Relaxed structures: P-3m1 BaMg2P2(10-11) on Fm-3m GeTe(100)

4 cells of BaMg2P2(10-11) on 8 of GeTe(100), with [2-1-1-3] along [011]; the film is strained by −0.2% and −3.8% in the plane and +0.8% along its normal. The learned potential PET-MAD placed the film on the substrate, for up to three pairs of terminations. DFT then relaxed up to 6 Å on each side of the interface, with the rest of the substrate held and the rest of the film rigid, and the same atoms of each slab alone.

The interface (28 Ba, 64 Ge, 56 Mg, 56 P and 64 Te atoms), relaxed in r2SCAN+rVV10:
268
Lattice="-8.4071 0 0 -4.2036 -16.8142 0 0 0 60.48" pbc="T T F"
Te -8.406 -12.73 7.66
Te -4.203 -12.73 7.66
Te -8.406 -8.527 7.66
Te -4.203 -8.527 7.66
Te -8.406 -4.323 7.66
Te -4.203 -4.323 7.66
Te -8.406 -0.12 7.66
Te -4.203 -0.12 7.66
Ge -10.508 -14.546 7.832
Ge -6.304 -14.546 7.832
Ge -10.508 -10.342 7.832
Ge -6.304 -10.342 7.832
Ge -6.304 -6.139 7.832
Ge -2.101 -6.139 7.832
Ge -6.304 -1.935 7.832
Ge -2.101 -1.935 7.832
Ge -8.411 -16.723 10.494
Ge -4.208 -16.723 10.494
Ge -8.411 -12.519 10.494
Ge -4.208 -12.519 10.494
Ge -8.411 -8.316 10.494
Ge -4.208 -8.316 10.494
Ge -8.411 -4.112 10.494
Ge -4.208 -4.112 10.494
Te -10.508 -14.813 10.614
Te -6.305 -14.813 10.614
Te -10.508 -10.61 10.614
Te -6.305 -10.61 10.614
Te -6.305 -6.406 10.614
Te -2.101 -6.406 10.614
Te -6.305 -2.202 10.614
Te -2.101 -2.202 10.614
Ge -10.509 -14.713 13.636
Ge -6.305 -14.713 13.636
Te -8.407 -12.611 13.636
Te -4.204 -12.611 13.636
Ge -10.509 -10.509 13.636
Ge -6.305 -10.509 13.636
Te -8.407 -8.407 13.636
Te -4.204 -8.407 13.636
Ge -6.305 -6.305 13.636
Ge -2.102 -6.305 13.636
Te -8.407 -4.204 13.636
Te -4.204 -4.204 13.636
Ge -6.305 -2.102 13.636
Ge -2.102 -2.102 13.636
Te -4.204 0 13.636
Te 0 0 13.636
Te -10.509 -14.713 16.609
Te -6.305 -14.713 16.609
Ge -8.407 -12.611 16.609
Ge -4.204 -12.611 16.609
Te -10.509 -10.509 16.609
Te -6.305 -10.509 16.609
Ge -8.407 -8.407 16.609
Ge -4.204 -8.407 16.609
Te -6.305 -6.305 16.609
Te -2.102 -6.305 16.609
Ge -8.407 -4.204 16.609
Ge -4.204 -4.204 16.609
Te -6.305 -2.102 16.609
Te -2.102 -2.102 16.609
Ge -4.204 0 16.609
Ge 0 0 16.609
Ge -10.509 -14.713 19.581
Ge -6.305 -14.713 19.581
Te -8.407 -12.611 19.581
Te -4.204 -12.611 19.581
Ge -10.509 -10.509 19.581
Ge -6.305 -10.509 19.581
Te -8.407 -8.407 19.581
Te -4.204 -8.407 19.581
Ge -6.305 -6.305 19.581
Ge -2.102 -6.305 19.581
Te -8.407 -4.204 19.581
Te -4.204 -4.204 19.581
Ge -6.305 -2.102 19.581
Ge -2.102 -2.102 19.581
Te -4.204 0 19.581
Te 0 0 19.581
Te -10.509 -14.713 22.553
Te -6.305 -14.713 22.553
Ge -8.407 -12.611 22.553
Ge -4.204 -12.611 22.553
Te -10.509 -10.509 22.553
Te -6.305 -10.509 22.553
Ge -8.407 -8.407 22.553
Ge -4.204 -8.407 22.553
Te -6.305 -6.305 22.553
Te -2.102 -6.305 22.553
Ge -8.407 -4.204 22.553
Ge -4.204 -4.204 22.553
Te -6.305 -2.102 22.553
Te -2.102 -2.102 22.553
Ge -4.204 0 22.553
Ge 0 0 22.553
Ge -10.481 -10.292 25.468
Ge -6.245 -10.289 25.456
Te -8.424 -8.406 25.463
Te -4.229 -8.383 25.486
Ge -6.279 -6.186 25.489
Ge -1.996 -6.238 25.475
Te -8.417 -4.231 25.488
Ge -6.264 -14.59 25.589
Te -8.434 -12.624 25.626
Te -4.22 -12.611 25.614
Te -4.199 -4.236 25.604
Ge -1.996 -2.067 25.585
Te -8.393 -0.047 25.618
Te -4.209 -0.041 25.622
Ge -10.436 -14.623 25.658
Ge -6.278 -2.116 25.664
Te -6.382 -10.452 28.313
Ge -12.384 -16.71 28.368
Ge -8.15 -16.659 28.379
Te -6.227 -14.729 28.399
Ge -4.286 -12.365 28.379
Ge -8.47 -12.311 28.394
Te -10.548 -10.472 28.396
Te -2.078 -2.14 28.385
Te -10.459 -14.759 28.481
Te -6.475 -6.41 28.465
Ge -4.037 -3.974 28.471
Te -2.138 -6.36 28.554
Te -6.3 -2.224 28.595
Ge -4.296 -8.008 29.154
Ge -8.692 -8.419 29.327
Ge -8.065 -4.322 29.431
Mg -5.391 -5.173 30.909
Mg -4.577 -0.983 30.938
Mg -7.639 -13.673 30.958
Mg -6.427 -9.586 31.066
Ba -4.125 -14.575 31.451
P -7.04 -16.051 31.709
Ba -3.077 -10.459 31.729
P -4.784 -7.655 31.656
P -3.823 -3.384 31.691
Ba -1.034 -1.792 31.665
P -5.892 -11.923 31.765
P -8.707 -8.756 31.843
Ba -2.086 -6.027 31.886
P -7.657 -4.568 31.944
P -9.804 -13.038 32.133
P -6.696 -0.391 32.177
Mg -7.046 -6.987 32.77
Mg -9.207 -15.44 32.938
Mg -8.104 -11.352 32.903
Mg -6.016 -2.74 32.898
Mg -6.546 -16.141 34.249
Mg -5.459 -11.994 34.284
Mg -4.385 -7.779 34.295
Mg -3.392 -3.52 34.269
P -4.851 -14.367 35.046
P -3.778 -10.155 35.03
P -2.732 -5.95 35.043
P -1.697 -1.751 35.024
Ba -10.488 -12.883 35.248
Ba -9.422 -8.658 35.239
Ba -8.386 -4.403 35.245
Ba -7.347 -0.215 35.256
P -6.632 -7.14 35.351
P -8.743 -15.558 35.508
P -7.694 -11.322 35.465
P -5.599 -2.964 35.468
Mg -7.051 -13.76 36.23
Mg -6 -9.556 36.23
Mg -4.95 -5.353 36.23
Mg -3.899 -1.149 36.23
Mg -4.438 -14.461 37.649
Mg -3.387 -10.257 37.649
Mg -2.336 -6.054 37.649
Mg -1.286 -1.85 37.649
P -11.162 -12.666 38.446
P -10.112 -8.463 38.446
P -9.061 -4.259 38.446
P -8.01 -0.055 38.446
Ba -9.43 -15.372 38.639
Ba -8.379 -11.169 38.639
Ba -7.329 -6.965 38.639
Ba -6.278 -2.761 38.639
P -6.646 -13.871 38.833
P -5.595 -9.668 38.833
P -4.545 -5.464 38.833
P -3.494 -1.261 38.833
Mg -6.015 -16.278 39.63
Mg -4.964 -12.074 39.63
Mg -3.913 -7.871 39.63
Mg -2.862 -3.667 39.63
Mg -10.758 -12.775 41.05
Mg -9.707 -8.572 41.05
Mg -8.656 -4.368 41.05
Mg -7.606 -0.165 41.05
P -10.126 -15.184 41.847
P -9.075 -10.981 41.847
P -8.024 -6.777 41.847
P -6.974 -2.574 41.847
Ba -7.343 -13.687 42.04
Ba -6.292 -9.483 42.04
Ba -5.241 -5.28 42.04
Ba -4.19 -1.076 42.04
P -5.61 -16.39 42.234
P -4.559 -12.186 42.234
P -3.508 -7.983 42.234
P -2.457 -3.779 42.234
Mg -3.928 -14.592 43.031
Mg -2.877 -10.389 43.031
Mg -1.826 -6.185 43.031
Mg -0.775 -1.982 43.031
Mg -9.722 -15.293 44.451
Mg -8.671 -11.09 44.451
Mg -7.62 -6.886 44.451
Mg -6.569 -2.683 44.451
P -8.039 -13.499 45.248
P -6.988 -9.295 45.248
P -5.937 -5.092 45.248
P -4.886 -0.888 45.248
Ba -6.307 -16.205 45.441
Ba -5.256 -12.002 45.441
Ba -4.205 -7.798 45.441
Ba -3.154 -3.594 45.441
P -11.93 -14.704 45.635
P -10.879 -10.501 45.635
P -9.828 -6.297 45.635
P -8.777 -2.094 45.635
Mg -10.248 -12.907 46.432
Mg -9.197 -8.704 46.432
Mg -8.146 -4.5 46.432
Mg -7.095 -0.296 46.432
Mg -7.635 -13.608 47.852
Mg -6.584 -9.405 47.852
Mg -5.533 -5.201 47.852
Mg -4.482 -0.998 47.852
P -6.999 -16.014 48.596
P -5.948 -11.81 48.596
P -4.897 -7.607 48.596
P -3.846 -3.403 48.596
Ba -4.196 -14.521 48.809
Ba -3.146 -10.317 48.809
Ba -2.095 -6.114 48.809
Ba -1.044 -1.91 48.809
P -9.828 -13.018 49.089
P -8.778 -8.814 49.089
P -7.727 -4.611 49.089
P -6.676 -0.407 49.089
Mg -9.186 -15.425 49.852
Mg -8.136 -11.221 49.852
Mg -7.085 -7.018 49.852
Mg -6.034 -2.814 49.852
Mg -6.493 -16.151 51.13
Mg -5.442 -11.947 51.13
Mg -4.392 -7.744 51.13
Mg -3.341 -3.54 51.13
P -4.845 -14.344 51.944
P -3.794 -10.14 51.944
P -2.743 -5.936 51.944
P -1.692 -1.733 51.944
Ba -10.539 -12.826 52.371
Ba -9.488 -8.623 52.371
Ba -8.437 -4.419 52.371
Ba -7.386 -0.216 52.371
P -8.747 -15.553 52.454
P -7.697 -11.35 52.454
P -6.646 -7.146 52.454
P -5.595 -2.942 52.454
Mg -7.057 -13.753 52.862
Mg -6.006 -9.55 52.862
Mg -4.955 -5.346 52.862
Mg -3.905 -1.143 52.862

The strained slab of P-3m1 BaMg2P2(10-11) alone (28 Ba, 56 Mg and 56 P atoms), relaxed in r2SCAN+rVV10:
140
Lattice="-8.4071 0 0 -4.2036 -16.8142 0 0 0 35.84" pbc="T T F"
Mg -7.641 -13.599 7.096
Mg -6.59 -9.396 7.096
Mg -5.538 -5.191 7.095
Mg -4.489 -0.989 7.096
P -7.001 -16.004 7.511
P -5.952 -11.8 7.512
P -4.898 -7.596 7.511
P -3.848 -3.394 7.512
Ba -4.159 -14.529 7.59
Ba -3.108 -10.326 7.595
Ba -2.055 -6.123 7.592
Ba -1.006 -1.918 7.597
P -9.854 -13.011 8.017
P -8.801 -8.808 8.017
P -7.75 -4.604 8.018
P -6.702 -0.4 8.018
Mg -9.256 -15.406 8.829
Mg -8.205 -11.204 8.83
Mg -7.154 -6.999 8.829
Mg -6.102 -2.794 8.829
Mg -6.566 -16.137 10.113
Mg -5.515 -11.933 10.113
Mg -4.463 -7.73 10.113
Mg -3.413 -3.528 10.113
P -4.873 -14.34 10.875
P -3.822 -10.136 10.875
P -2.77 -5.934 10.875
P -1.72 -1.73 10.875
Ba -10.506 -12.84 11.156
Ba -9.453 -8.635 11.155
Ba -8.404 -4.432 11.155
Ba -7.353 -0.228 11.155
P -8.753 -15.547 11.365
P -7.702 -11.345 11.366
P -6.651 -7.141 11.365
P -5.601 -2.937 11.365
Mg -7.067 -13.75 12.112
Mg -6.016 -9.546 12.112
Mg -4.965 -5.343 12.112
Mg -3.915 -1.139 12.112
Mg -4.454 -14.451 13.532
Mg -3.403 -10.247 13.532
Mg -2.352 -6.044 13.532
Mg -1.301 -1.84 13.532
P -11.178 -12.656 14.328
P -10.127 -8.453 14.328
P -9.076 -4.249 14.328
P -8.025 -0.046 14.328
Ba -9.446 -15.363 14.521
Ba -8.395 -11.159 14.521
Ba -7.344 -6.955 14.521
Ba -6.293 -2.752 14.521
P -6.662 -13.862 14.715
P -5.611 -9.658 14.715
P -4.56 -5.455 14.715
P -3.509 -1.251 14.715
Mg -6.031 -16.268 15.513
Mg -4.98 -12.065 15.513
Mg -3.929 -7.861 15.513
Mg -2.878 -3.658 15.513
Mg -10.774 -12.766 16.933
Mg -9.723 -8.562 16.933
Mg -8.672 -4.359 16.933
Mg -7.621 -0.155 16.933
P -10.142 -15.175 17.729
P -9.091 -10.971 17.729
P -8.04 -6.768 17.729
P -6.989 -2.564 17.729
Ba -7.359 -13.677 17.922
Ba -6.308 -9.474 17.922
Ba -5.257 -5.27 17.922
Ba -4.206 -1.067 17.922
P -5.626 -16.38 18.116
P -4.575 -12.177 18.116
P -3.524 -7.973 18.116
P -2.473 -3.769 18.116
Mg -3.944 -14.583 18.914
Mg -2.893 -10.379 18.914
Mg -1.842 -6.176 18.914
Mg -0.791 -1.972 18.914
Mg -9.738 -15.284 20.333
Mg -8.687 -11.08 20.333
Mg -7.636 -6.877 20.333
Mg -6.585 -2.673 20.333
P -8.055 -13.489 21.13
P -7.004 -9.286 21.13
P -5.953 -5.082 21.13
P -4.902 -0.879 21.13
Ba -6.323 -16.195 21.323
Ba -5.272 -11.992 21.323
Ba -4.221 -7.788 21.323
Ba -3.17 -3.585 21.323
P -11.946 -14.695 21.517
P -10.895 -10.491 21.517
P -9.844 -6.288 21.517
P -8.793 -2.084 21.517
Mg -10.264 -12.898 22.315
Mg -9.213 -8.694 22.315
Mg -8.162 -4.491 22.315
Mg -7.111 -0.287 22.315
Mg -7.651 -13.599 23.734
Mg -6.6 -9.395 23.734
Mg -5.549 -5.191 23.734
Mg -4.498 -0.988 23.734
P -7.014 -16.004 24.479
P -5.963 -11.8 24.479
P -4.913 -7.597 24.479
P -3.862 -3.393 24.479
Ba -4.212 -14.511 24.691
Ba -3.161 -10.307 24.691
Ba -2.11 -6.104 24.691
Ba -1.06 -1.9 24.691
P -9.844 -13.008 24.972
P -8.793 -8.805 24.972
P -7.742 -4.601 24.972
P -6.692 -0.398 24.972
Mg -9.202 -15.415 25.734
Mg -8.151 -11.212 25.734
Mg -7.1 -7.008 25.734
Mg -6.05 -2.805 25.734
Mg -6.509 -16.141 27.012
Mg -5.458 -11.938 27.012
Mg -4.408 -7.734 27.012
Mg -3.357 -3.531 27.012
P -4.861 -14.334 27.826
P -3.81 -10.13 27.826
P -2.759 -5.927 27.826
P -1.708 -1.723 27.826
P -8.763 -15.543 28.336
Ba -10.555 -12.817 28.254
P -7.712 -11.34 28.336
Ba -9.504 -8.613 28.254
P -6.661 -7.136 28.336
Ba -8.453 -4.41 28.254
P -5.611 -2.933 28.336
Ba -7.402 -0.206 28.254
Mg -7.073 -13.744 28.745
Mg -6.022 -9.54 28.745
Mg -4.971 -5.337 28.745
Mg -3.92 -1.133 28.745
